Relaxed surfaces of Cu2SiTlSe4 (I-42m)

Miller indices refer to the conventional cell with roughly a = 6.5 Å, c = 8.2 Å. A slab's termination, or an adsorbate's site, needn't be the most stable one. Unless it was free, the lattice is the bulk crystal's, which may come from another functional.

A (001) slab (6 Cu, 12 Se, 3 Si and 3 Tl atoms), relaxed in r2SCAN+rVV10:
24
Lattice="6.3606 0 0 0 6.3606 0 0 0 27.9179" pbc="T T F"
Se 4.474 1.941 8.042
Se 1.887 4.42 8.042
Cu 0 3.18 8.277
Tl 0 0 9.432
Si 3.18 3.18 9.427
Se 1.898 1.875 10.821
Se 4.462 4.486 10.821
Cu 0 3.18 11.641
Cu 3.18 0 11.735
Se 5.068 1.302 12.617
Se 1.293 5.058 12.617
Si 0 0 13.959
Tl 3.18 3.18 13.959
Se 1.293 1.302 15.301
Se 5.068 5.058 15.301
Cu 3.18 0 16.183
Cu 0 3.18 16.277
Se 4.462 1.875 17.097
Se 1.898 4.486 17.097
Tl 0 0 18.486
Si 3.18 3.18 18.491
Cu 0 3.18 19.641
Se 1.887 1.941 19.875
Se 4.474 4.42 19.875
